Relaxed structures: amorphous Si54Mg40B6 oxide

A learned potential made each cell by melting and quenching, and DFT then relaxed it at 0 K.

A cell of the glass, with its volume free (B2Mg16O61Si21), relaxed in r2SCAN+rVV10:
100
Lattice="10.7319 0 0 0 10.7319 0 0 0 10.7319" pbc="T T T"
Si 2.623 7.392 0.141
O 5.142 0.863 0.304
Mg 3.231 1.569 0.302
O 9.738 2.127 0.348
O 3.889 3.373 0.315
Si 8.122 1.805 0.435
O 6.099 8.982 0.449
O 1.202 7.979 0.729
O 10.382 10.093 0.749
O 7.704 0.276 0.878
O 0.584 4.313 0.915
Si 6.139 10.562 0.96
O 7.103 6.224 1.206
O 1.571 1.985 1.277
Si 0.195 2.787 1.338
O 7.283 2.826 1.303
Mg 2.574 4.298 1.293
O 3.716 7.458 1.366
Si 0.495 9.081 1.692
Mg 5.577 8.085 2.242
O 1.521 10.018 2.539
O 5.65 10.23 2.509
O 3.497 5.17 2.723
O 10.083 2.853 2.769
Si 7.347 5.824 2.78
O 10.206 8.405 2.83
Si 3.244 6.761 2.875
O 8.937 5.326 2.999
O 1.725 7.04 3.144
Mg 7.106 2.818 3.204
O 5.195 2.131 3.345
O 6.43 4.621 3.279
O 6.987 7.239 3.486
Mg 0.008 6.436 3.56
Si 5.763 0.679 3.694
O 4.341 7.58 3.717
Si 9.681 4.038 3.816
O 7.356 0.896 3.922
Mg 4.521 3.974 3.87
Si 1.439 10.399 4.11
B 10.315 8.698 4.22
O 1.849 1.171 4.401
O 0.112 4.771 4.557
O 10.542 10.074 4.564
O 8.496 3.322 4.746
O 2.405 9.388 4.873
O 5.014 0.056 4.967
Mg 5.682 7.047 4.973
O 2.946 3.489 5.122
O 10.319 7.704 5.078
Mg 8.446 0.16 5.324
O 4.836 5.277 5.313
Si 2.199 2.188 5.626
Si 2.975 8.536 6.111
Mg 2.951 5.193 6.219
O 2.345 7.093 6.23
O 4.654 8.597 6.222
O 7.105 9.615 6.224
O 0.72 2.431 6.307
Si 5.523 9.997 6.261
Si 8.109 3.124 6.363
O 8.107 1.534 6.722
O 6.699 3.836 6.679
Si 5.651 5.131 6.728
O 6.517 6.496 6.701
O 3.073 1.448 6.785
Mg 0.338 6.809 6.793
O 1.134 4.983 7.049
O 9.36 3.744 7.217
Si 0.298 3.661 7.278
O 2.56 9.453 7.374
Mg 7.378 7.99 7.494
O 5.259 0.238 7.557
O 9.176 7.328 7.568
O 4.368 5.087 7.708
Si 4.03 1.257 8.06
Mg 7.369 0.471 8.36
O 4.663 2.506 8.757
O 0.458 3.25 8.852
O 6.838 9.397 8.921
Si 2.385 9.673 8.933
O 9.315 0.173 9.018
Mg 9.597 2.13 9.012
O 0.358 6.599 9.009
Si 9.557 7.009 9.101
O 3.097 0.414 9.224
O 0.829 9.722 9.231
Mg 4.195 4.563 9.518
O 7.619 2.027 9.621
O 6.502 7.226 9.611
Mg 0.872 4.959 9.812
O 8.655 5.818 9.815
O 3.12 8.49 9.77
B 6.494 8.566 9.899
Si 10.084 9.808 9.897
O 6.15 4.674 9.961
O 9.309 8.377 9.961
Si 7.101 5.87 10.348
O 2.623 5.826 10.406
Mg 5.762 2.8 10.518

A cell of the glass, with its volume free (B2Mg15O60Si21), relaxed in r2SCAN+rVV10:
98
Lattice="10.8062 0 0 0 10.8062 0 0 0 10.8062" pbc="T T T"
Si 3.465 10.516 0.101
O 10.179 0.388 0.312
Mg 2.287 2.542 0.298
Si 9.971 3.414 0.304
O 9.698 4.988 0.264
O 3.543 1.173 0.787
O 4.565 9.572 0.775
Mg 8.212 1.399 0.9
Mg 1.236 8.428 0.907
Si 10.042 6.371 0.983
O 5.93 4.355 1.323
O 6.223 1.76 1.458
O 9.613 2.731 1.732
Mg 6.88 6.119 1.677
O 8.726 6.781 1.745
Si 9.982 10.413 1.692
Mg 6.221 10.454 1.7
O 10.367 8.886 1.849
O 0.588 6.206 1.917
O 8.387 10.54 2.107
O 2.647 7.718 2.227
Si 5.855 3.076 2.306
O 6.335 7.895 2.445
Mg 4.48 8.517 2.368
Mg 8.327 8.485 2.544
O 1.732 2.868 2.582
O 2.917 5.174 2.83
Si 1.91 6.427 2.843
O 0.134 0.303 2.941
O 4.421 3.01 3.129
Mg 10.765 2.271 3.224
Si 2.916 3.626 3.366
O 5.298 10.103 3.358
O 6.994 3.053 3.476
O 6.948 5.671 3.706
O 1.022 9.133 4.042
B 0.734 10.457 4.023
Si 7.18 4.313 4.464
O 1.408 6.558 4.452
Mg 6.568 7.46 4.499
O 8.288 8.527 4.496
Si 5.1 10.266 4.922
O 2.814 3.625 5.001
O 0.951 0.42 5.134
O 8.645 4.29 5.149
O 9.809 2.009 5.248
Si 0.914 7.967 5.183
O 3.622 9.535 5.165
B 9.261 8.893 5.328
O 5.182 0.892 5.547
Mg 4.523 2.616 5.565
O 6.032 4.005 5.673
O 10.209 7.919 5.689
O 6.057 9.166 5.79
O 9.461 10.199 5.8
O 5.476 6.557 5.91
Si 10.428 0.672 6.096
Si 9.425 3.347 6.188
Mg 1.676 4.726 6.157
O 1.887 8.139 6.457
O 10.793 3.985 6.703
Si 3.075 9.218 6.651
Si 5.843 5.279 6.75
O 2.584 10.618 7.306
O 8.501 2.942 7.443
Si 5.822 8.81 7.387
O 10.783 1.161 7.563
O 3.859 2.248 7.601
O 7.223 5.278 7.62
O 4.223 8.625 7.613
O 4.745 4.748 7.85
O 2.191 4.233 7.981
O 6.611 7.632 8.094
O 6.394 10.067 8.217
Si 3.152 0.915 8.32
Mg 0.703 2.922 8.374
Si 3.631 3.715 8.422
O 9.061 6.854 8.635
O 10.774 9.119 8.641
O 8.363 0.718 8.69
Si 7.491 6.447 8.738
Si 7.964 2.288 8.808
O 1.937 1.504 9.193
O 6.455 2.667 9.239
Si 9.76 8.154 9.338
Si 7.52 10.294 9.348
Mg 0.458 0.019 9.408
O 4.154 0.209 9.395
O 8.427 9.028 9.817
O 3.93 3.495 10.002
Mg 5.828 4.371 10.148
O 8.788 2.757 10.158
O 6.912 5.982 10.165
O 0.578 3.183 10.408
Mg 5.329 1.538 10.451
O 10.585 7.413 10.611
O 6.869 0.136 10.663
O 2 9.876 10.697

A cell of the glass, with its volume free (B2Mg16O61Si21), relaxed in r2SCAN+rVV10:
100
Lattice="11.0122 0 0 0 11.0122 0 0 0 11.0122" pbc="T T T"
O 6.209 5.325 0.022
O 2.381 8.144 0.156
O 5.418 2.683 0.331
O 0.881 5.602 0.385
Mg 3.014 6.05 0.545
O 9.864 1.377 0.615
Si 10.243 2.901 0.6
Si 5.826 1.13 0.737
O 7.013 7.662 0.734
Si 8.58 8.066 0.66
B 1.352 4.548 1.127
O 0.721 3.273 1.162
O 7.314 1.02 1.277
O 9.181 3.691 1.627
Si 2.128 8.841 1.636
O 2.469 10.398 1.592
Mg 10.744 6.844 1.659
O 4.731 0.594 1.757
O 2.476 4.651 1.846
O 0.626 8.544 2.043
O 9.127 8.084 2.151
Mg 8.731 1.569 2.511
Si 3.378 0.324 2.602
O 3.174 8.053 2.664
O 10.833 5.423 2.93
O 2.593 1.571 3.102
Mg 1.537 3.113 3.096
Si 9.762 4.278 3.084
Mg 10.157 9.402 3.09
O 9.246 10.987 3.343
O 10.388 2.9 3.697
O 3.807 10.313 3.84
O 8.456 4.846 3.95
O 5.148 2.521 3.992
O 7.444 2.202 4.115
Si 3.331 8.798 4.138
B 6.187 1.613 4.337
Mg 6.6 4.057 4.576
O 2.413 3.754 4.727
O 1.785 8.834 4.675
Mg 8.074 0.025 4.816
O 6.109 0.397 4.898
Si 3.94 3.243 4.928
O 4.767 4.647 5.133
O 4.333 8.152 5.23
O 10.271 9.088 5.262
Si 8.818 5.363 5.539
Mg 9.881 2.564 5.585
O 8.964 6.949 5.614
O 7.606 9.244 5.616
Si 0.787 9.409 5.796
O 10.152 4.577 5.926
Mg 5.685 9.732 5.876
Mg 3.972 6.262 5.971
O 0.989 10.983 5.977
O 3.945 2.076 6.093
Mg 1.138 4.374 6.125
Si 8.934 8.481 6.094
O 9.034 0.871 6.248
O 7.425 4.902 6.209
O 0.574 2.507 6.555
O 2.019 6.126 6.695
Si 0.873 1.071 7.178
O 1.032 8.645 7.179
Si 3.538 2.033 7.645
O 4.805 5.875 7.656
O 9.069 8.625 7.695
Si 9.157 0.956 7.844
Si 1.58 7.229 7.798
Mg 6.836 5.648 7.931
O 5.766 9.952 7.935
O 2.266 1.101 7.98
O 8.97 2.591 8.011
O 3.247 3.598 7.969
O 10.721 0.59 8.224
O 4.673 1.304 8.529
Si 4.194 4.759 8.649
O 2.896 7.709 8.637
Mg 7.486 9.274 8.713
O 8.203 0.177 8.845
O 8.689 5.17 8.771
O 0.364 6.841 8.773
O 5.67 3.984 8.942
O 6.837 7.29 9.142
Si 5.032 10.84 9.074
Si 8.81 3.65 9.191
Mg 10.06 8.232 9.293
O 3.8 9.934 9.683
Mg 10.531 5.594 9.933
O 3.491 5.174 9.985
Si 3.487 8.385 9.954
O 10.198 3.623 10.129
O 7.686 3.16 10.255
O 5.932 0.141 10.409
Si 6.199 3.787 10.471
Si 6.204 6.914 10.574
O 8.727 9.312 10.592
O 4.672 7.507 10.671
Mg 8.435 0.275 10.824
O 9.617 7.018 10.913

A cell of the glass, with its volume free (B2Mg15O60Si21), relaxed in r2SCAN+rVV10:
98
Lattice="10.6772 0 0 0 10.6772 0 0 0 10.6772" pbc="T T T"
O 3.355 9.279 0.019
O 5.203 2.918 0.368
Mg 2.453 4.916 0.426
O 5.925 8.511 0.804
Si 10.144 0.654 0.898
O 7.892 5.387 0.976
O 0.577 1.81 1.09
Si 4.469 9.031 1.179
O 0.079 9.898 1.29
Mg 7.523 7.383 1.494
O 4.648 10.653 1.596
O 2.577 3.434 1.741
O 3.937 5.681 1.726
O 1.568 6.521 1.704
O 10.017 7.386 1.673
O 8.87 0.956 1.852
B 0.178 6.274 1.99
Mg 4.639 3.87 2.069
Si 1.628 2.269 2.226
Si 3.004 6.759 2.449
O 3.679 8.238 2.358
Si 10.376 8.784 2.434
O 10.392 5.178 2.521
O 2.523 0.983 2.7
Mg 8.424 4.929 2.774
Si 4.115 0.804 2.904
O 4.894 2.161 3.042
O 8.877 9.267 2.983
Si 8.572 0.16 3.241
O 6.317 4.303 3.275
O 7.61 6.733 3.377
O 7.043 0.427 3.58
Mg 6.812 2.375 3.603
O 0.74 8.636 3.593
O 0.814 2.533 3.654
O 8.713 3.144 3.653
O 2.718 6.579 4.086
O 9.634 0.798 4.327
Si 9.96 2.39 4.279
O 4.311 10.607 4.271
O 4.129 4.416 4.664
Si 5.788 4.381 4.809
Si 7.093 7.069 4.843
O 5.971 8.211 5.022
Mg 6.246 10.096 5.025
O 1.571 4.568 5.247
Si 2.979 5.403 5.197
Mg 1.494 8.085 5.195
Mg 2.026 2.517 5.495
O 6.267 3.015 5.517
O 9.76 5.652 5.489
O 6.263 5.775 5.536
Si 3.483 10.383 5.683
O 10.36 3.014 5.786
O 8.357 7.499 5.821
O 3.178 8.823 5.793
O 2.255 0.665 6.009
Si 0.129 4.568 6.029
B 9.603 6.975 5.951
O 7.516 0.195 6.209
Mg 4.665 7.542 6.409
O 10.662 7.644 6.504
O 3.258 6.146 6.577
O 4.844 0.082 6.653
Mg 6.425 1.793 7.002
O 3.027 3.162 7
O 10.288 0.04 7.2
Si 8.667 0.077 7.331
O 0.482 4.852 7.584
O 5.475 8.453 7.946
Mg 1.538 0.417 8.024
O 8.236 1.586 7.981
Mg 10.221 8.853 8.113
Si 4.822 9.906 8.11
Mg 2.358 5.622 8.311
O 8.37 9.504 8.33
O 3.208 9.765 8.264
O 5.343 2.793 8.471
Si 3.583 2.977 8.484
O 10.158 3.018 9.142
Si 10.437 4.613 9.093
O 8.993 5.316 9.066
O 3.022 1.601 9.163
O 2.591 7.253 9.189
O 1.006 9.466 9.22
O 5.617 10.661 9.279
Si 8.871 2.081 9.384
O 3.338 4.306 9.365
Si 2.458 8.789 9.417
Mg 6.846 8.852 9.434
O 6.427 4.999 9.532
Si 6.121 3.437 9.833
O 0.863 5.171 10.041
O 9.508 0.777 10.1
O 7.607 2.769 10.094
Si 7.79 5.759 10.101
O 7.788 7.356 10.106
Mg 4.465 1.084 10.478

A cell of the glass, with its volume free (B4Mg15O61Si20), relaxed in r2SCAN+rVV10:
100
Lattice="10.8059 0 0 0 10.8059 0 0 0 10.8059" pbc="T T T"
Si 7.834 1.346 0.019
O 2.204 6.475 0.045
O 9.386 1.4 0.111
O 4.695 0.449 0.158
O 7.293 2.912 0.17
Si 6.718 7.598 0.199
O 8.322 7.777 0.245
O 2.656 9.614 0.274
O 1.941 3.925 0.745
Mg 0.044 3.017 0.772
Mg 1.11 8.673 0.815
Si 5.755 10.325 0.953
O 7.099 0.385 1.114
O 9.468 4.419 1.124
Si 2.55 5.328 1.212
O 0.748 1.252 1.324
Si 7.948 3.857 1.388
B 9.043 7.957 1.42
O 6.7 4.934 1.485
O 4.221 5.32 1.509
O 10.376 7.566 1.458
O 6.088 7.275 1.653
Mg 10.475 5.768 2.156
O 5.4 9.731 2.398
Si 0.34 0.283 2.517
O 1.723 5.804 2.505
Si 5.527 5.953 2.464
O 8.495 8.395 2.56
O 1.053 9.65 2.598
O 8.081 3.036 2.744
O 9.585 10.748 2.866
O 4.322 7.263 3.283
Mg 10.313 8.739 3.471
Si 4.973 8.723 3.594
Mg 9.067 1.655 3.717
O 0.477 1.322 3.836
Mg 7.925 9.791 3.771
O 6.029 5.391 3.894
O 9.404 5.637 3.874
Mg 2.431 6.882 3.955
O 7.407 0.779 4.195
O 2.796 1.171 4.171
Mg 7.901 4.252 4.263
O 0.581 7.355 4.32
O 3.838 9.522 4.433
B 1.585 1.671 4.531
O 6.307 8.645 4.603
Si 10.505 6.165 4.93
Si 3.722 0.217 5.087
O 9.47 3.057 5.066
O 9.163 8.99 5.22
O 5.1 0.937 5.348
Si 6.604 1.538 5.344
O 6.566 3.155 5.297
O 0.7 4.887 5.251
O 1.388 2.522 5.578
Si 0.033 3.437 5.744
Mg 5.371 4.777 5.673
O 2.919 6.344 5.792
O 5.095 7.035 6.228
Si 6.221 8.235 6.239
O 9.902 6.635 6.354
B 3.728 7.212 6.428
O 2.909 10.775 6.445
Si 9.142 8.07 6.522
O 7.397 1.012 6.698
O 7.587 7.48 6.792
O 3.901 3.908 6.855
Mg 2.152 4.862 6.867
O 3.267 8.203 7.232
O 5.889 9.44 7.166
O 0.031 3.748 7.312
O 6.13 4.873 7.625
Si 2.822 9.698 7.621
O 9.655 8.685 7.931
O 1.268 9.692 8.016
Si 7.336 1.817 8.072
Si 4.991 3.79 8.057
O 5.821 2.377 8.152
O 8.664 2.656 8.302
Mg 7.548 5.93 8.402
Si 9.887 3.712 8.665
O 1.937 5.239 8.783
O 3.808 10.221 8.825
Si 0.187 8.8 8.861
Mg 5.798 10.182 8.875
O 9.175 5.095 8.957
O 0.866 7.357 9.137
O 7.27 0.733 9.354
O 4.293 3.93 9.517
B 1.675 6.314 9.542
O 0.185 3.006 9.643
Mg 2.297 3.324 9.711
O 2.306 1.285 9.865
O 6.337 6.494 9.906
Mg 0.326 0.774 10.235
O 10.754 9.62 10.212
Si 3.221 0.037 10.295
O 6.06 9.107 10.644
Mg 5.497 4.815 10.706

A cell of the glass, with its volume free (B2Mg16O61Si21), relaxed in r2SCAN+rVV10:
100
Lattice="10.8926 0 0 0 10.8926 0 0 0 10.8926" pbc="T T T"
O 8.57 9.595 0.096
O 2.806 1.172 0.291
O 8.602 3.197 0.352
O 10.667 8.012 0.432
O 0.473 2.368 0.51
Si 2.071 2.633 0.508
Mg 3.93 7.808 0.494
Si 10.181 9.541 0.526
O 3.23 9.608 0.508
Si 7.192 3.891 0.658
Mg 7.364 7.175 0.922
Si 6.161 1.185 1.105
O 6.016 2.808 1.054
O 10.845 5.413 1.069
Si 3.292 0.057 1.41
Mg 10.203 3.663 1.386
Mg 3.742 4.987 1.448
O 7.098 5.206 1.567
Si 10.52 6.86 1.577
O 4.865 0.463 1.7
O 2.703 3.465 1.693
O 2.826 6.648 1.765
O 5.505 7.543 1.775
O 10.227 10.209 2.024
O 7.402 0.886 2.118
O 8.983 7.09 2.103
O 2.355 0.066 2.664
O 0.705 7.359 2.775
B 2.08 6.902 2.874
O 6.867 9.336 2.854
O 9.316 4.107 3.182
Mg 8.227 5.702 3.218
Si 5.84 8.144 3.222
Si 10.049 0.068 3.426
O 10.168 1.694 3.369
Si 7.193 10.81 3.393
O 6.813 7.049 4.06
Si 9.43 2.901 4.222
O 2.49 6.923 4.158
O 8.612 10.729 4.159
O 6.046 0.464 4.331
O 4.794 8.621 4.333
Mg 2.18 0.526 4.462
Mg 1.098 8.448 4.511
O 0.16 10.329 4.546
O 7.931 2.512 4.774
O 3.697 1.68 4.879
O 2.511 9.606 5.181
Si 4.994 0.939 5.443
O 8.906 6.714 5.352
O 10.257 3.219 5.545
Si 7.491 7.543 5.503
Si 3.954 9.159 5.639
Mg 3.41 3.385 5.788
O 1.726 4.43 5.773
O 4.521 5.091 5.762
B 0.217 0.147 5.946
O 1.065 1.133 5.942
Mg 2.699 6.173 5.945
O 7.567 9.027 5.999
Si 7.25 2.715 6.244
O 0.439 7.635 6.162
O 5.75 2.094 6.292
O 4.698 10.471 6.292
Si 0.364 4.021 6.523
O 7.035 4.313 6.485
Si 10.024 6.797 6.603
Si 5.793 5.349 6.687
O 6.59 6.803 6.688
O 3.848 7.955 6.734
O 10.293 10.476 6.879
Mg 8.327 10.647 6.911
O 10.365 5.29 7.018
O 8.071 1.973 7.4
O 3.293 3.096 7.69
O 9.396 7.648 7.839
Mg 0.169 8.902 7.808
O 0.605 3.199 7.918
O 2.547 6.247 7.99
O 5.282 5.302 8.238
Si 3.136 7.745 8.271
Mg 7.49 7.999 8.318
Si 2.013 2.541 8.471
O 1.989 8.884 8.477
O 7.557 9.924 8.594
O 1.65 1.039 8.837
Mg 3.398 4.782 8.94
Mg 8.159 2.706 9.266
O 4.208 7.792 9.444
O 8.978 0.997 9.666
Si 5.889 5.609 9.731
Mg 2.185 10.303 9.841
Mg 10.855 1.212 9.898
O 2.333 3.386 9.921
O 6.838 4.251 9.933
O 6.873 6.884 9.892
Si 7.922 10.709 9.947
O 0.232 10.27 10.356
O 6.586 0.567 10.548
O 4.567 5.393 10.64
